Relaxed crystal structures

PbO2 (P42/mnm), relaxed in r2SCAN+rVV10:
{"group": "P4_2/mnm", "cell": {"a": 4.958, "c": 3.406}, "sites": [["Pb", "2a", 0, 0, 0], ["O", "4f", 0.3071, 0.3071, 0]]}

Pb2SiO5 (C2/c), relaxed in r2SCAN+rVV10:
{"group": "C2/c", "cell": {"a": 6.939, "b": 9.463, "c": 7.347, "beta": 113.81}, "sites": [["Pb", "4e", 0, 0.1596, 0.25], ["Pb", "4b", 0.5, 0, 0.5], ["Si", "4e", 0, 0.1857, 0.75], ["O", "4e", 0.5, 0.0921, 0.75], ["O", "8f", 0.1735, 0.0817, 0.9143], ["O", "8f", 0.394, 0.2145, 0.3697]]}

BaPb2O5 (C2/c), relaxed in r2SCAN+rVV10:
{"group": "C2/c", "cell": {"a": 7.27, "b": 10.246, "c": 7.731, "beta": 111.53}, "sites": [["Ba", "4e", 0, 0.1637, 0.25], ["Pb", "4b", 0.5, 0, 0.5], ["Pb", "4e", 0, 0.1861, 0.75], ["O", "4e", 0.5, 0.0779, 0.75], ["O", "8f", 0.1894, 0.0629, 0.95], ["O", "8f", 0.3903, 0.1988, 0.4081]]}

CaPb2O5 (C2/c), relaxed in r2SCAN+rVV10:
{"group": "C2/c", "cell": {"a": 7.02, "b": 9.872, "c": 7.601, "beta": 113.26}, "sites": [["Ca", "4e", 0, 0.1741, 0.25], ["Pb", "4b", 0.5, 0, 0.5], ["Pb", "4e", 0, 0.1749, 0.75], ["O", "4e", 0.5, 0.0932, 0.75], ["O", "8f", 0.1777, 0.0369, 0.9497], ["O", "8f", 0.3739, 0.2044, 0.3956]]}

Sr2Pb5O12 (C2/m), relaxed in r2SCAN+rVV10:
{"group": "C2/m", "cell": {"a": 11.32, "b": 9.993, "c": 5.651, "beta": 97.24}, "sites": [["Sr", "4i", 0.218, 0, 0.0736], ["Pb", "4g", 0, 0.3266, 0], ["Pb", "2d", 0, 0.5, 0.5], ["Pb", "4h", 0, 0.1587, 0.5], ["O", "4i", 0.1091, 0, 0.6656], ["O", "8j", 0.1028, 0.3431, 0.6973], ["O", "4i", 0.0999, 0.5, 0.18], ["O", "8j", 0.1024, 0.1844, 0.2123]]}

Pb5Mg2O12 (C2/m), relaxed in r2SCAN+rVV10:
{"group": "C2/m", "cell": {"a": 9.604, "b": 9.91, "c": 5.717, "beta": 100.85}, "sites": [["Mg", "4i", 0.1757, 0, 0.052], ["Pb", "4g", 0, 0.3193, 0], ["Pb", "2d", 0, 0.5, 0.5], ["Pb", "4h", 0, 0.1586, 0.5], ["O", "4i", 0.1207, 0, 0.3719], ["O", "8j", 0.11, 0.334, 0.3663], ["O", "4i", 0.1153, 0.5, 0.8789], ["O", "8j", 0.1202, 0.1666, 0.8638]]}

PbO2 (P-3m1), relaxed in r2SCAN:
{"group": "P-3m1", "cell": {"a": 3.376, "c": 4.611}, "sites": [["Pb", "1a", 0, 0, 0], ["O", "2d", "1/3", "2/3", 0.2249]]}
